Relaxed structures from a DFT study of these cases:
- a single W adatom on bare cubic TaN(100), distorted
- a 2-atom W cluster on bare cubic TaN(100), distorted
- a 3-atom W cluster on bare cubic TaN(100), distorted
- a 4-atom W cluster on bare cubic TaN(100), distorted
- a 5-atom W cluster on bare cubic TaN(100), distorted
- a 6-atom W cluster on bare cubic TaN(100), distorted

They can include metastable forms and reference structures, such as a clean host or a free molecule. Learned potentials proposed many of the starting structures, and made any amorphous part.

A slab (N48Ta48W), relaxed in PBEsol with the first 32 atoms held:
97
Lattice="12.4087 0 0 0 12.4087 0 0 0 23.4" pbc="T T F"
N 0 0 2
N 3.102 0 2
N 6.204 0 2
N 9.307 0 2
Ta 1.551 1.551 2
Ta 4.653 1.551 2
Ta 7.755 1.551 2
Ta 10.858 1.551 2
N 0 3.102 2
N 3.102 3.102 2
N 6.204 3.102 2
N 9.307 3.102 2
Ta 1.551 4.653 2
Ta 4.653 4.653 2
Ta 7.755 4.653 2
Ta 10.858 4.653 2
N 0 6.204 2
N 3.102 6.204 2
N 6.204 6.204 2
N 9.307 6.204 2
Ta 1.551 7.755 2
Ta 4.653 7.755 2
Ta 7.755 7.755 2
Ta 10.858 7.755 2
N 0 9.306 2
N 3.102 9.306 2
N 6.204 9.306 2
N 9.307 9.306 2
Ta 1.551 10.858 2
Ta 4.653 10.858 2
Ta 7.755 10.858 2
Ta 10.858 10.858 2
Ta 0.169 0 4.092
Ta 6.381 0 4.143
N 4.67 1.383 4.097
N 10.874 1.396 4.138
N 1.585 1.716 4.133
N 7.756 1.721 4.114
N 1.566 4.493 4.116
N 7.753 4.481 4.111
N 4.685 4.838 4.108
N 10.871 4.819 4.119
Ta 0.143 6.204 4.139
N 4.685 7.571 4.108
N 10.871 7.59 4.119
N 1.566 7.915 4.116
N 7.753 7.927 4.111
N 1.585 10.693 4.133
N 7.756 10.687 4.114
N 4.67 11.025 4.097
N 10.874 11.012 4.138
Ta 2.954 0 4.21
Ta 9.203 0 4.19
Ta 3.245 3.106 4.179
Ta 6.064 3.115 4.159
Ta 9.437 3.101 4.196
Ta 12.294 3.091 4.157
Ta 2.997 6.204 4.2
Ta 6.382 6.204 4.157
Ta 9.177 6.204 4.166
Ta 3.246 9.302 4.179
Ta 6.063 9.293 4.159
Ta 9.437 9.307 4.196
Ta 12.294 9.318 4.157
N 12.267 0 6.154
Ta 4.654 1.608 6.185
Ta 7.8 1.582 6.204
Ta 4.612 4.649 6.198
Ta 7.811 4.62 6.203
Ta 10.791 4.596 6.205
Ta 1.628 4.712 6.204
Ta 1.628 7.696 6.204
Ta 4.612 7.759 6.197
Ta 7.811 7.789 6.203
Ta 10.791 7.813 6.205
Ta 4.654 10.8 6.185
Ta 7.8 10.826 6.204
Ta 10.759 1.649 6.28
Ta 10.759 10.76 6.28
N 6.243 0 6.405
Ta 1.556 1.474 6.39
N 0.018 3.152 6.392
N 6.236 6.204 6.417
N 12.406 6.204 6.399
N 0.019 9.256 6.392
Ta 1.556 10.934 6.39
N 3.251 0 6.463
N 9.293 0 6.494
N 3.081 3.079 6.522
N 6.198 3.124 6.479
N 9.313 6.204 6.523
N 3.081 9.329 6.521
N 6.198 9.284 6.48
N 3.155 6.204 6.617
N 9.271 3.124 6.683
N 9.271 9.284 6.684
W 0.219 0 8.054

A slab (N48Ta48W), relaxed in PBEsol with the first 32 atoms held:
97
Lattice="12.4087 0 0 0 12.4087 0 0 0 23.4" pbc="T T F"
N 0 0 2
N 3.102 0 2
N 6.204 0 2
N 9.307 0 2
Ta 1.551 1.551 2
Ta 4.653 1.551 2
Ta 7.755 1.551 2
Ta 10.858 1.551 2
N 0 3.102 2
N 3.102 3.102 2
N 6.204 3.102 2
N 9.307 3.102 2
Ta 1.551 4.653 2
Ta 4.653 4.653 2
Ta 7.755 4.653 2
Ta 10.858 4.653 2
N 0 6.204 2
N 3.102 6.204 2
N 6.204 6.204 2
N 9.307 6.204 2
Ta 1.551 7.755 2
Ta 4.653 7.755 2
Ta 7.755 7.755 2
Ta 10.858 7.755 2
N 0 9.306 2
N 3.102 9.306 2
N 6.204 9.306 2
N 9.307 9.306 2
Ta 1.551 10.858 2
Ta 4.653 10.858 2
Ta 7.755 10.858 2
Ta 10.858 10.858 2
N 4.652 1.375 4.111
N 10.892 1.382 4.131
N 1.562 1.722 4.091
N 7.764 1.707 4.135
Ta 3.273 3.102 4.14
Ta 9.479 3.102 4.091
N 1.562 4.482 4.091
N 7.764 4.496 4.135
N 4.652 4.828 4.111
N 10.892 4.822 4.131
N 4.646 7.579 4.114
N 10.871 7.591 4.117
N 1.583 7.942 4.11
N 7.773 7.921 4.121
Ta 9.458 9.306 4.128
N 1.583 10.67 4.11
N 7.773 10.691 4.121
N 4.646 11.033 4.114
N 10.871 11.021 4.117
Ta 6.332 0 4.206
Ta 9.186 0.015 4.153
Ta 6.094 3.102 4.196
Ta 12.25 3.102 4.212
Ta 0.147 6.209 4.189
Ta 2.954 6.216 4.157
Ta 6.332 6.203 4.206
Ta 9.187 6.188 4.153
Ta 3.281 9.306 4.151
Ta 6.075 9.306 4.174
Ta 12.304 9.306 4.204
Ta 0.147 12.404 4.189
Ta 2.954 12.397 4.158
Ta 1.56 1.488 6.181
Ta 4.685 1.532 6.2
N 9.146 3.102 6.154
Ta 1.56 4.716 6.181
Ta 4.685 4.672 6.2
Ta 4.714 7.726 6.204
Ta 7.675 7.705 6.204
Ta 1.504 7.762 6.197
Ta 10.941 7.821 6.205
Ta 10.941 10.791 6.205
Ta 1.504 10.85 6.197
Ta 4.714 10.886 6.204
Ta 7.675 10.908 6.204
Ta 7.656 1.447 6.275
Ta 7.656 4.758 6.274
Ta 10.842 1.633 6.395
N 0.147 3.102 6.445
N 3.132 3.102 6.415
Ta 10.842 4.571 6.395
N 9.32 6.26 6.383
N 3.132 9.306 6.418
N 9.309 9.306 6.388
N 9.32 12.353 6.383
N 12.384 0.028 6.511
N 6.189 3.102 6.494
N 3.092 6.234 6.476
N 12.384 6.176 6.511
N 6.211 9.306 6.545
N 3.092 12.378 6.476
N 0.054 9.306 6.635
N 6.159 6.22 6.678
N 6.159 12.393 6.677
W 9.523 3.102 8.054

A slab (N48Ta48W), relaxed in PBEsol with the first 32 atoms held:
97
Lattice="12.4087 0 0 0 12.4087 0 0 0 23.4" pbc="T T F"
N 0 0 2
N 3.102 0 2
N 6.204 0 2
N 9.307 0 2
Ta 1.551 1.551 2
Ta 4.653 1.551 2
Ta 7.755 1.551 2
Ta 10.858 1.551 2
N 0 3.102 2
N 3.102 3.102 2
N 6.204 3.102 2
N 9.307 3.102 2
Ta 1.551 4.653 2
Ta 4.653 4.653 2
Ta 7.755 4.653 2
Ta 10.858 4.653 2
N 0 6.204 2
N 3.102 6.204 2
N 6.204 6.204 2
N 9.307 6.204 2
Ta 1.551 7.755 2
Ta 4.653 7.755 2
Ta 7.755 7.755 2
Ta 10.858 7.755 2
N 0 9.306 2
N 3.102 9.306 2
N 6.204 9.306 2
N 9.307 9.306 2
Ta 1.551 10.858 2
Ta 4.653 10.858 2
Ta 7.755 10.858 2
Ta 10.858 10.858 2
Ta 2.967 0 4.146
Ta 9.145 0.001 4.145
N 4.655 1.377 4.116
N 10.847 1.381 4.119
N 1.578 1.717 4.114
N 7.766 1.728 4.114
Ta 3.264 3.099 4.143
N 1.592 4.48 4.141
N 7.777 4.485 4.113
N 4.657 4.826 4.102
N 10.876 4.813 4.121
Ta 0.193 6.204 4.073
N 4.657 7.583 4.102
N 10.876 7.597 4.121
N 1.591 7.929 4.142
N 7.776 7.925 4.113
Ta 3.264 9.31 4.143
N 1.578 10.691 4.113
N 7.766 10.682 4.113
N 4.655 11.032 4.116
N 10.846 11.028 4.119
Ta 0.119 0 4.206
Ta 6.336 0.001 4.193
Ta 6.087 3.101 4.194
Ta 9.464 3.099 4.162
Ta 12.3 3.116 4.204
Ta 2.941 6.205 4.158
Ta 6.348 6.205 4.184
Ta 9.184 6.205 4.174
Ta 6.087 9.308 4.194
Ta 9.463 9.31 4.162
Ta 12.299 9.293 4.204
N 12.265 6.205 6.132
Ta 1.484 1.473 6.206
Ta 10.9 1.541 6.205
Ta 4.734 1.58 6.204
Ta 7.712 1.552 6.206
Ta 4.736 4.596 6.189
Ta 7.687 4.651 6.205
Ta 4.736 7.813 6.189
Ta 7.687 7.758 6.205
Ta 4.734 10.829 6.203
Ta 1.485 10.936 6.206
Ta 7.712 10.857 6.206
Ta 10.899 10.868 6.205
Ta 10.815 4.544 6.266
N 3.197 6.205 6.348
Ta 10.815 7.865 6.266
N 3.124 0.001 6.421
N 3.104 3.115 6.396
Ta 1.488 4.718 6.391
N 9.275 6.205 6.415
Ta 1.488 7.692 6.391
N 3.104 9.294 6.396
N 9.287 0 6.452
N 0.031 3.057 6.503
N 9.291 3.067 6.49
N 9.291 9.342 6.49
N 0.031 9.352 6.503
N 6.202 0 6.584
N 12.37 0 6.623
N 6.23 3.088 6.635
N 6.198 6.205 6.554
N 6.23 9.322 6.635
W 0.145 6.205 8.05

A slab (N48Ta48W), relaxed in PBEsol with the first 32 atoms held:
97
Lattice="12.4087 0 0 0 12.4087 0 0 0 23.4" pbc="T T F"
N 0 0 2
N 3.102 0 2
N 6.204 0 2
N 9.307 0 2
Ta 1.551 1.551 2
Ta 4.653 1.551 2
Ta 7.755 1.551 2
Ta 10.858 1.551 2
N 0 3.102 2
N 3.102 3.102 2
N 6.204 3.102 2
N 9.307 3.102 2
Ta 1.551 4.653 2
Ta 4.653 4.653 2
Ta 7.755 4.653 2
Ta 10.858 4.653 2
N 0 6.204 2
N 3.102 6.204 2
N 6.204 6.204 2
N 9.307 6.204 2
Ta 1.551 7.755 2
Ta 4.653 7.755 2
Ta 7.755 7.755 2
Ta 10.858 7.755 2
N 0 9.306 2
N 3.102 9.306 2
N 6.204 9.306 2
N 9.307 9.306 2
Ta 1.551 10.858 2
Ta 4.653 10.858 2
Ta 7.755 10.858 2
Ta 10.858 10.858 2
Ta 2.926 0.018 4.138
N 4.645 1.385 4.118
N 10.84 1.378 4.121
N 1.555 1.728 4.104
N 7.771 1.706 4.114
Ta 3.254 3.102 4.148
Ta 9.444 3.102 4.132
N 1.555 4.476 4.104
N 7.771 4.498 4.114
N 4.645 4.819 4.118
N 10.84 4.826 4.121
Ta 2.926 6.185 4.138
Ta 9.17 6.223 4.136
N 4.624 7.567 4.111
N 10.864 7.613 4.148
N 1.58 7.905 4.084
N 7.749 7.926 4.103
Ta 9.461 9.306 4.113
N 1.58 10.707 4.084
N 7.749 10.687 4.103
N 4.625 11.046 4.111
N 10.864 10.999 4.148
Ta 9.17 12.39 4.136
Ta 6.312 0.002 4.204
Ta 6.089 3.102 4.201
Ta 12.296 3.102 4.21
Ta 0.116 6.235 4.204
Ta 6.311 6.202 4.204
Ta 3.253 9.306 4.15
Ta 6.067 9.306 4.189
Ta 0.116 12.377 4.204
Ta 12.333 9.306 4.309
Ta 7.677 1.527 6.201
Ta 1.481 1.59 6.194
Ta 4.734 1.581 6.208
Ta 10.938 1.646 6.209
Ta 1.481 4.613 6.194
Ta 4.734 4.623 6.208
Ta 10.938 4.558 6.209
Ta 7.677 4.677 6.2
Ta 7.658 7.697 6.182
Ta 4.745 7.756 6.194
N 9.155 9.306 6.231
Ta 4.745 10.856 6.194
Ta 7.658 10.915 6.182
Ta 1.52 7.751 6.313
Ta 1.52 10.862 6.313
N 3.115 0.043 6.364
N 3.132 3.102 6.441
N 9.294 3.102 6.417
N 3.115 6.16 6.364
N 9.304 6.219 6.364
Ta 10.939 7.833 6.379
N 3.205 9.306 6.361
Ta 10.939 10.779 6.379
N 9.304 12.394 6.364
N 12.372 0.046 6.506
N 12.372 6.158 6.506
N 6.171 0.026 6.643
N 6.237 3.102 6.642
N 6.171 6.178 6.643
N 6.227 9.306 6.57
N 0.026 3.102 6.706
N 11.137 9.306 7.784
W 0.562 9.306 8.083

A slab (N48Ta48W, net moment 1 μB), relaxed in r2SCAN+rVV10 with the first 32 atoms held:
97
Lattice="12.4087 0 0 0 12.4087 0 0 0 23.4" pbc="T T F"
N 0 0 2
N 3.102 0 2
N 6.204 0 2
N 9.307 0 2
Ta 1.551 1.551 2
Ta 4.653 1.551 2
Ta 7.755 1.551 2
Ta 10.858 1.551 2
N 0 3.102 2
N 3.102 3.102 2
N 6.204 3.102 2
N 9.307 3.102 2
Ta 1.551 4.653 2
Ta 4.653 4.653 2
Ta 7.755 4.653 2
Ta 10.858 4.653 2
N 0 6.204 2
N 3.102 6.204 2
N 6.204 6.204 2
N 9.307 6.204 2
Ta 1.551 7.755 2
Ta 4.653 7.755 2
Ta 7.755 7.755 2
Ta 10.858 7.755 2
N 0 9.306 2
N 3.102 9.306 2
N 6.204 9.306 2
N 9.307 9.306 2
Ta 1.551 10.858 2
Ta 4.653 10.858 2
Ta 7.755 10.858 2
Ta 10.858 10.858 2
Ta 9.176 0.024 4.133
N 4.632 1.374 4.122
N 10.889 1.389 4.121
N 7.755 1.717 4.138
N 1.554 1.755 4.078
Ta 3.304 3.109 4.131
Ta 9.473 3.111 4.098
N 1.561 4.466 4.111
N 4.628 4.846 4.103
N 10.889 4.831 4.13
Ta 2.913 6.215 4.148
Ta 9.176 6.185 4.134
N 4.62 7.572 4.128
N 7.784 7.93 4.14
N 1.606 7.963 4.104
Ta 9.472 9.314 4.11
N 1.608 10.664 4.124
N 10.866 11.038 4.137
N 4.62 11.055 4.107
Ta 0.155 0.002 4.215
Ta 2.917 0.007 4.151
Ta 6.314 0.002 4.243
Ta 6.081 3.109 4.205
N 7.753 4.499 4.154
Ta 0.15 6.209 4.217
Ta 6.311 6.211 4.244
N 10.861 7.591 4.156
Ta 3.325 9.314 4.152
Ta 6.07 9.311 4.184
Ta 12.312 9.31 4.237
N 7.782 10.694 4.156
Ta 12.226 3.11 4.29
Ta 1.526 1.461 6.18
Ta 4.737 1.49 6.221
N 9.111 3.096 6.17
Ta 1.523 4.727 6.195
Ta 4.736 4.693 6.206
Ta 4.746 7.679 6.227
Ta 7.635 7.652 6.232
Ta 1.46 7.787 6.205
Ta 10.972 7.848 6.242
Ta 1.468 10.811 6.217
Ta 10.978 10.76 6.231
Ta 4.754 10.92 6.215
Ta 7.644 10.949 6.24
Ta 7.621 1.427 6.294
Ta 7.622 4.764 6.305
Ta 10.832 1.654 6.435
N 3.15 3.1 6.355
Ta 10.826 4.554 6.437
N 3.076 6.23 6.448
N 9.31 6.252 6.358
N 3.136 9.304 6.369
N 9.324 9.309 6.354
N 9.313 12.364 6.353
N 0.203 3.098 6.516
N 6.187 3.097 6.535
N 6.226 9.302 6.549
N 3.079 12.376 6.451
N 12.365 0.024 6.556
N 12.361 6.177 6.564
N 0.059 9.305 6.808
N 6.154 6.213 6.863
N 6.158 12.388 6.869
W 9.559 3.106 8.087

A slab (N48Ta48W), relaxed in RPBE with the first 32 atoms held:
97
Lattice="12.4087 0 0 0 12.4087 0 0 0 23.4" pbc="T T F"
N 0 0 2
N 3.102 0 2
N 6.204 0 2
N 9.307 0 2
Ta 1.551 1.551 2
Ta 4.653 1.551 2
Ta 7.755 1.551 2
Ta 10.858 1.551 2
N 0 3.102 2
N 3.102 3.102 2
N 6.204 3.102 2
N 9.307 3.102 2
Ta 1.551 4.653 2
Ta 4.653 4.653 2
Ta 7.755 4.653 2
Ta 10.858 4.653 2
N 0 6.204 2
N 3.102 6.204 2
N 6.204 6.204 2
N 9.307 6.204 2
Ta 1.551 7.755 2
Ta 4.653 7.755 2
Ta 7.755 7.755 2
Ta 10.858 7.755 2
N 0 9.306 2
N 3.102 9.306 2
N 6.204 9.306 2
N 9.307 9.306 2
Ta 1.551 10.858 2
Ta 4.653 10.858 2
Ta 7.755 10.858 2
Ta 10.858 10.858 2
N 1.538 1.732 4.14
Ta 9.455 3.102 4.146
N 1.538 4.472 4.14
Ta 2.94 0.002 4.204
Ta 9.199 0.018 4.187
N 4.635 1.391 4.156
N 10.892 1.393 4.157
N 7.761 1.695 4.194
Ta 3.261 3.102 4.181
Ta 6.101 3.102 4.25
N 7.761 4.509 4.193
N 4.635 4.812 4.156
N 10.892 4.811 4.157
Ta 2.94 6.202 4.204
Ta 9.199 6.185 4.187
N 4.626 7.581 4.162
N 10.865 7.603 4.18
N 1.599 7.937 4.151
N 7.771 7.905 4.186
Ta 3.293 9.306 4.207
Ta 6.081 9.306 4.228
Ta 9.439 9.306 4.165
N 1.599 10.676 4.151
N 7.771 10.708 4.186
N 4.626 11.031 4.162
N 10.865 11.01 4.179
Ta 6.296 0.001 4.275
Ta 0.137 6.208 4.255
Ta 6.297 6.203 4.275
Ta 12.324 9.306 4.264
Ta 0.137 12.404 4.255
Ta 12.241 3.102 4.359
Ta 1.546 1.488 6.283
Ta 4.723 1.484 6.308
N 9.119 3.102 6.255
Ta 1.546 4.716 6.283
Ta 4.723 4.72 6.308
Ta 4.74 7.679 6.316
Ta 7.647 7.671 6.321
Ta 1.469 7.811 6.306
Ta 10.973 7.853 6.323
Ta 1.469 10.801 6.306
Ta 10.973 10.76 6.323
Ta 4.74 10.934 6.316
Ta 7.647 10.941 6.321
Ta 7.62 1.435 6.401
Ta 7.62 4.769 6.401
Ta 10.833 1.633 6.527
N 3.144 3.102 6.469
Ta 10.833 4.571 6.527
N 9.318 6.253 6.453
N 3.14 9.306 6.475
N 9.305 9.306 6.451
N 9.317 12.36 6.453
N 0.179 3.102 6.634
N 6.171 3.102 6.613
N 3.075 6.241 6.574
N 6.214 9.306 6.646
N 3.075 12.372 6.574
N 12.379 0.022 6.656
N 12.379 6.182 6.656
N 6.167 6.225 7.012
N 0.045 9.306 6.977
N 6.167 12.388 7.012
W 9.542 3.102 8.2

A slab (N48Ta48W2), relaxed in PBEsol with the first 32 atoms held:
98
Lattice="12.4087 0 0 0 12.4087 0 0 0 23.4" pbc="T T F"
N 0 0 2
N 3.102 0 2
N 6.204 0 2
N 9.307 0 2
Ta 1.551 1.551 2
Ta 4.653 1.551 2
Ta 7.755 1.551 2
Ta 10.858 1.551 2
N 0 3.102 2
N 3.102 3.102 2
N 6.204 3.102 2
N 9.307 3.102 2
Ta 1.551 4.653 2
Ta 4.653 4.653 2
Ta 7.755 4.653 2
Ta 10.858 4.653 2
N 0 6.204 2
N 3.102 6.204 2
N 6.204 6.204 2
N 9.307 6.204 2
Ta 1.551 7.755 2
Ta 4.653 7.755 2
Ta 7.755 7.755 2
Ta 10.858 7.755 2
N 0 9.306 2
N 3.102 9.306 2
N 6.204 9.306 2
N 9.307 9.306 2
Ta 1.551 10.858 2
Ta 4.653 10.858 2
Ta 7.755 10.858 2
Ta 10.858 10.858 2
Ta 6.359 0 4.107
Ta 9.155 -0.001 4.123
N 4.646 1.387 4.115
N 10.862 1.387 4.13
N 1.559 1.716 4.121
Ta 9.449 3.093 4.145
N 1.558 4.485 4.111
N 7.762 4.491 4.102
N 4.637 4.827 4.113
N 10.85 4.821 4.118
Ta 2.939 6.204 4.147
Ta 9.166 6.204 4.145
N 4.637 7.581 4.113
N 10.85 7.588 4.118
N 1.558 7.924 4.111
N 7.762 7.917 4.102
Ta 9.449 9.316 4.145
N 1.559 10.692 4.121
N 4.645 11.021 4.115
N 10.862 11.021 4.13
Ta 0.129 0 4.193
Ta 2.95 0 4.168
N 7.755 1.7 4.168
Ta 3.24 3.106 4.179
Ta 6.074 3.096 4.178
Ta 12.292 3.103 4.199
Ta 0.132 6.204 4.165
Ta 6.324 6.204 4.183
Ta 3.24 9.302 4.179
Ta 6.073 9.312 4.178
Ta 12.292 9.305 4.199
N 7.755 10.708 4.169
N 6.216 0 6.216
N 9.294 0 6.21
Ta 1.507 1.569 6.218
Ta 1.507 4.637 6.205
Ta 4.676 4.617 6.205
Ta 10.917 4.603 6.207
Ta 7.704 4.708 6.192
Ta 7.704 7.7 6.192
Ta 1.507 7.771 6.205
Ta 4.676 7.792 6.205
Ta 10.917 7.805 6.206
Ta 1.508 10.839 6.217
Ta 4.635 1.658 6.256
Ta 10.951 1.656 6.27
Ta 4.635 10.751 6.256
Ta 10.951 10.752 6.27
N 3.104 0 6.415
Ta 7.733 1.733 6.408
N 9.319 3.188 6.432
N 3.078 6.204 6.426
N 9.326 6.204 6.415
N 9.319 9.221 6.432
Ta 7.733 10.675 6.408
N 12.391 0 6.51
N 3.081 3.121 6.523
N 6.197 3.19 6.542
N 6.151 6.204 6.548
N 12.405 6.204 6.531
N 6.198 9.219 6.542
N 3.081 9.287 6.523
N 0.038 3.121 6.668
N 0.038 9.287 6.668
W 6.566 0 8.143
W 8.963 0 8.129

A slab (N48Ta48W2), relaxed in PBEsol with the first 32 atoms held:
98
Lattice="12.4087 0 0 0 12.4087 0 0 0 23.4" pbc="T T F"
N 0 0 2
N 3.102 0 2
N 6.204 0 2
N 9.307 0 2
Ta 1.551 1.551 2
Ta 4.653 1.551 2
Ta 7.755 1.551 2
Ta 10.858 1.551 2
N 0 3.102 2
N 3.102 3.102 2
N 6.204 3.102 2
N 9.307 3.102 2
Ta 1.551 4.653 2
Ta 4.653 4.653 2
Ta 7.755 4.653 2
Ta 10.858 4.653 2
N 0 6.204 2
N 3.102 6.204 2
N 6.204 6.204 2
N 9.307 6.204 2
Ta 1.551 7.755 2
Ta 4.653 7.755 2
Ta 7.755 7.755 2
Ta 10.858 7.755 2
N 0 9.306 2
N 3.102 9.306 2
N 6.204 9.306 2
N 9.307 9.306 2
Ta 1.551 10.858 2
Ta 4.653 10.858 2
Ta 7.755 10.858 2
Ta 10.858 10.858 2
Ta 0.162 0 4.108
Ta 2.945 0 4.119
N 4.66 1.383 4.127
N 10.852 1.385 4.112
N 7.764 1.72 4.119
Ta 3.25 3.088 4.141
N 1.559 4.486 4.099
N 7.762 4.48 4.109
N 4.641 4.823 4.118
N 10.843 4.83 4.113
Ta 2.955 6.204 4.14
Ta 9.143 6.204 4.15
N 4.641 7.586 4.118
N 10.843 7.578 4.113
N 1.559 7.923 4.099
N 7.762 7.929 4.109
Ta 3.25 9.321 4.141
N 7.764 10.688 4.119
N 4.66 11.025 4.127
N 10.852 11.023 4.112
Ta 6.336 0 4.195
Ta 9.155 0 4.164
N 1.55 1.706 4.168
Ta 6.084 3.102 4.207
Ta 9.45 3.105 4.182
Ta 12.275 3.096 4.18
Ta 0.122 6.204 4.186
Ta 6.335 6.204 4.172
Ta 6.084 9.306 4.207
Ta 9.45 9.303 4.182
Ta 12.274 9.312 4.179
N 1.55 10.702 4.168
N 0.01 0 6.21
N 3.092 0 6.202
Ta 7.714 1.558 6.215
Ta 4.72 4.606 6.204
Ta 7.713 4.647 6.201
Ta 10.874 4.619 6.201
Ta 1.498 4.715 6.187
Ta 1.498 7.694 6.187
Ta 4.719 7.802 6.203
Ta 7.713 7.761 6.201
Ta 10.874 7.789 6.201
Ta 7.714 10.85 6.215
Ta 4.745 1.656 6.267
Ta 10.837 1.661 6.254
Ta 10.836 10.748 6.254
Ta 4.745 10.753 6.267
N 9.311 0 6.417
Ta 1.534 1.719 6.411
N 3.114 3.189 6.42
N 3.116 6.204 6.413
N 9.286 6.204 6.439
N 3.114 9.219 6.42
Ta 1.535 10.689 6.41
N 6.187 0 6.515
N 9.284 3.121 6.52
N 12.405 3.187 6.527
N 6.197 6.204 6.545
N 12.355 6.204 6.55
N 12.405 9.221 6.526
N 9.283 9.287 6.52
N 6.247 3.12 6.655
N 6.247 9.289 6.655
W 0.362 0 8.138
W 2.768 -0.001 8.123

A slab (N48Ta48W2), relaxed in PBEsol with the first 32 atoms held:
98
Lattice="12.4087 0 0 0 12.4087 0 0 0 23.4" pbc="T T F"
N 0 0 2
N 3.102 0 2
N 6.204 0 2
N 9.307 0 2
Ta 1.551 1.551 2
Ta 4.653 1.551 2
Ta 7.755 1.551 2
Ta 10.858 1.551 2
N 0 3.102 2
N 3.102 3.102 2
N 6.204 3.102 2
N 9.307 3.102 2
Ta 1.551 4.653 2
Ta 4.653 4.653 2
Ta 7.755 4.653 2
Ta 10.858 4.653 2
N 0 6.204 2
N 3.102 6.204 2
N 6.204 6.204 2
N 9.307 6.204 2
Ta 1.551 7.755 2
Ta 4.653 7.755 2
Ta 7.755 7.755 2
Ta 10.858 7.755 2
N 0 9.306 2
N 3.102 9.306 2
N 6.204 9.306 2
N 9.307 9.306 2
Ta 1.551 10.858 2
Ta 4.653 10.858 2
Ta 7.755 10.858 2
Ta 10.858 10.858 2
Ta 9.148 0.021 4.13
N 4.651 1.367 4.09
N 1.554 1.735 4.09
Ta 9.465 3.082 4.129
N 1.593 4.491 4.113
N 7.761 4.486 4.124
N 4.638 4.837 4.11
N 10.822 4.823 4.127
Ta 2.952 6.228 4.145
N 4.661 7.588 4.116
N 10.85 7.572 4.123
N 1.544 7.922 4.116
N 7.763 7.939 4.122
Ta 3.252 9.283 4.144
N 1.567 10.673 4.11
N 7.791 10.688 4.126
N 4.612 11.02 4.112
N 10.852 11.025 4.124
N 10.874 1.402 4.155
N 7.739 1.7 4.155
Ta 3.266 3.109 4.155
Ta 6.08 3.104 4.171
Ta 12.271 3.128 4.164
Ta 0.107 6.193 4.202
Ta 6.33 6.21 4.207
Ta 9.145 6.206 4.152
Ta 6.097 9.318 4.202
Ta 9.469 9.305 4.152
Ta 12.283 9.301 4.207
Ta 0.124 12.407 4.171
Ta 2.938 12.402 4.154
Ta 6.342 12.383 4.164
N 9.337 0.008 6.211
Ta 1.569 1.528 6.177
Ta 4.636 1.575 6.177
N 9.276 3.093 6.212
Ta 1.507 4.69 6.195
Ta 4.701 4.657 6.196
Ta 1.485 7.731 6.205
Ta 7.696 7.72 6.217
Ta 4.719 7.779 6.205
Ta 10.917 7.791 6.217
Ta 4.698 10.82 6.195
Ta 1.504 10.854 6.197
Ta 10.986 4.636 6.273
Ta 7.646 4.744 6.262
Ta 10.968 10.767 6.262
Ta 7.627 10.873 6.272
Ta 7.556 1.526 6.385
Ta 11.058 1.575 6.384
N 3.114 3.138 6.445
N 3.095 6.222 6.429
N 9.305 6.205 6.402
N 3.109 9.288 6.429
N 9.308 9.306 6.402
N 3.091 12.373 6.445
N 0.129 3.112 6.509
N 6.141 3.115 6.506
N 0.064 12.396 6.506
N 6.075 12.398 6.509
N 6.159 6.231 6.638
N 12.395 6.213 6.621
N 0.046 9.279 6.638
N 6.217 9.297 6.623
W 9.317 0.357 8.132
W 9.3 2.741 8.132

A slab (N48Ta48W2), relaxed in PBEsol with the first 32 atoms held:
98
Lattice="12.4087 0 0 0 12.4087 0 0 0 23.4" pbc="T T F"
N 0 0 2
N 3.102 0 2
N 6.204 0 2
N 9.307 0 2
Ta 1.551 1.551 2
Ta 4.653 1.551 2
Ta 7.755 1.551 2
Ta 10.858 1.551 2
N 0 3.102 2
N 3.102 3.102 2
N 6.204 3.102 2
N 9.307 3.102 2
Ta 1.551 4.653 2
Ta 4.653 4.653 2
Ta 7.755 4.653 2
Ta 10.858 4.653 2
N 0 6.204 2
N 3.102 6.204 2
N 6.204 6.204 2
N 9.307 6.204 2
Ta 1.551 7.755 2
Ta 4.653 7.755 2
Ta 7.755 7.755 2
Ta 10.858 7.755 2
N 0 9.306 2
N 3.102 9.306 2
N 6.204 9.306 2
N 9.307 9.306 2
Ta 1.551 10.858 2
Ta 4.653 10.858 2
Ta 7.755 10.858 2
Ta 10.858 10.858 2
Ta 9.118 0 4.102
N 4.642 1.388 4.132
N 1.508 1.7 4.092
N 7.781 1.732 4.11
Ta 3.232 3.088 4.126
Ta 9.492 3.123 4.146
N 1.563 4.491 4.111
N 7.771 4.479 4.099
N 4.658 4.806 4.135
N 10.838 4.848 4.098
Ta 2.989 6.204 4.127
N 4.659 7.602 4.135
N 10.84 7.558 4.096
N 1.562 7.916 4.111
N 7.772 7.928 4.099
Ta 3.232 9.318 4.125
Ta 9.495 9.284 4.147
N 1.509 10.705 4.099
N 7.784 10.674 4.108
N 4.641 11.017 4.131
Ta 2.92 12.407 4.13
N 10.818 1.404 4.155
Ta 6.1 3.097 4.213
Ta 12.26 3.092 4.165
Ta 0.117 6.203 4.202
Ta 6.353 6.204 4.188
Ta 9.138 6.204 4.156
Ta 6.103 9.311 4.213
Ta 12.26 9.317 4.162
N 10.815 11.002 4.156
Ta 6.306 12.407 4.185
Ta 0.061 12.405 4.348
N 3.241 0.003 6.168
N 9.16 0.001 6.239
Ta 7.671 1.596 6.187
Ta 4.755 4.593 6.22
Ta 7.695 4.631 6.193
Ta 1.478 4.736 6.189
Ta 10.934 4.677 6.186
Ta 1.477 7.665 6.188
Ta 10.935 7.73 6.185
Ta 4.758 7.815 6.219
Ta 7.697 7.777 6.193
Ta 7.672 10.815 6.187
Ta 4.775 1.68 6.292
Ta 4.777 10.731 6.295
Ta 10.977 1.461 6.381
Ta 1.61 1.601 6.36
N 9.359 3.076 6.367
N 3.132 3.213 6.372
N 3.119 6.202 6.385
N 9.286 6.203 6.415
N 3.131 9.188 6.365
N 9.361 9.334 6.366
Ta 1.618 10.805 6.369
Ta 10.982 10.947 6.39
N 6.204 0.001 6.475
N 0.029 3.129 6.47
N 6.213 6.205 6.544
N 0.032 9.278 6.47
N 6.263 3.142 6.73
N 12.376 6.202 6.686
N 6.265 9.266 6.727
N 11.156 12.403 7.793
W 3.111 12.362 8.099
W 0.621 0.015 8.159
